CsSbI4 (Cmmm)

This crystal was built from CsScI4 (Cmmm; itself a randomly generated crystal) by replacing Sc by Sb.

VASP relaxed the cell in r2SCAN, with PBE PAW potentials (Sb, I, Cs_sv), a 450 eV cutoff, Gaussian smearing of 0.02 eV. That geometry also served for the hybrid PBE0 (PySCF). A copy was also relaxed with PBEsol (VASP) and the machine-learned potential PET-MAD-S 1.6.

Computing times, on virtual CPUs of a shared Intel Xeon server
Method | k-points | One run
r2SCAN (VASP) | 3×3×6 | not given
r2SCAN (GPAW) | 3×3×6 | 3.6 min on 8 CPUs
PBEsol (VASP) | 3×3×6 | not given
TPSS (VASP) | 3×3×6 | not given
PBE0 (PySCF) | 2×2×4 | not given
PET-MAD-S 1.6 | n/a | under 1 s on 1 CPU
One run is the wall time to compute the 6-atom cell from scratch, at fixed geometry with those k-points, plus any analysis of its bands, orbitals and charges, which differs between methods.

A machine-learned potential finds that this structure, once disturbed, distorts and gains at least 52 meV per atom. Spin-orbit coupling is left out of the properties listed below, though the crystal holds I. The formation energy's elemental references include the I2 molecule.

Property | Method and value
Band gap (eV) | r2SCAN gives 1.70, PBE0 gives 2.73, PBEsol gives 1.45
Formation energy (eV/atom) | r2SCAN gives −0.926, PBEsol gives −0.865, PET-MAD-S 1.6 gives −0.942
Volume per atom (Å³) | r2SCAN gives 54.80, PBEsol gives 52.77, PET-MAD-S 1.6 gives 54.89
Harmonic-mean electron mass (m_e) | r2SCAN gives 0.592, PBEsol gives 0.556

In r2SCAN the gap is direct; the valence edge is mainly I p; the conduction edge is mainly Sb p and I p.

At 0 K, PET-MAD-S 1.6 finds almost no stiffness against one strain.

The crystal is orthorhombic (Cmmm). Its primitive cell in fractional coordinates:
a, b, c = 8.45, 8.45, 4.605 Å; α, β, γ = 90°, 90°, 90.78°
Sb 0.5 0.5 0
I 0.2487 0.2487 0
I 0.6717 0.3283 0.5
I 0.3283 0.6717 0.5
I 0.7513 0.7513 0
Cs 0 0 0.5

Sb has 6 I at 2.98 to 3.09 Å.